Relaxed structures from a DFT study of the gas-phase ligand exchange AlF3 + AlI3 → AlF2I + AlFI2

They can include metastable forms and fragments. Learned potentials proposed many of the starting structures.

A free molecule (1 Al, 2 F and 1 I atoms, singlet), relaxed in ωB97X-D3(BJ):
4
pbc="F F F"
Al -0.009 0.182 -0.029
F 0.938 0.901 -1.157
F -1.031 1.117 0.848
I 0.103 -2.2 0.337

A free molecule (1 Al, 1 F and 2 I atoms, singlet), relaxed in ωB97X-D3(BJ):
4
pbc="F F F"
Al 0.046 -0.024 -0.164
F 0.483 -0.259 -1.73
I -1.94 1.274 0.31
I 1.411 -0.992 1.584

The products' complex (2 Al, 3 F and 3 I atoms, singlet), relaxed in ωB97X-D3(BJ):
8
pbc="F F F"
Al -1.39 0.123 -0.268
F -2.451 0.318 0.966
F -0.19 -1.153 0.178
F 0.048 1.181 0.012
Al 1.279 -0.101 0.409
I 2.813 -0.391 -1.444
I -2.028 0.022 -2.595
I 1.919 0 2.741

An intermediate (2 Al, 3 F and 3 I atoms, singlet), relaxed in ωB97X-D3(BJ):
8
pbc="F F F"
Al -1.087 1.144 0.158
F 0.667 0.775 0.155
F -1.542 1.578 1.674
F -1.446 2.061 -1.154
Al 1.016 -0.982 -0.132
I 1.906 -1.975 1.899
I 2.061 -1.25 -2.308
I -1.575 -1.35 -0.291
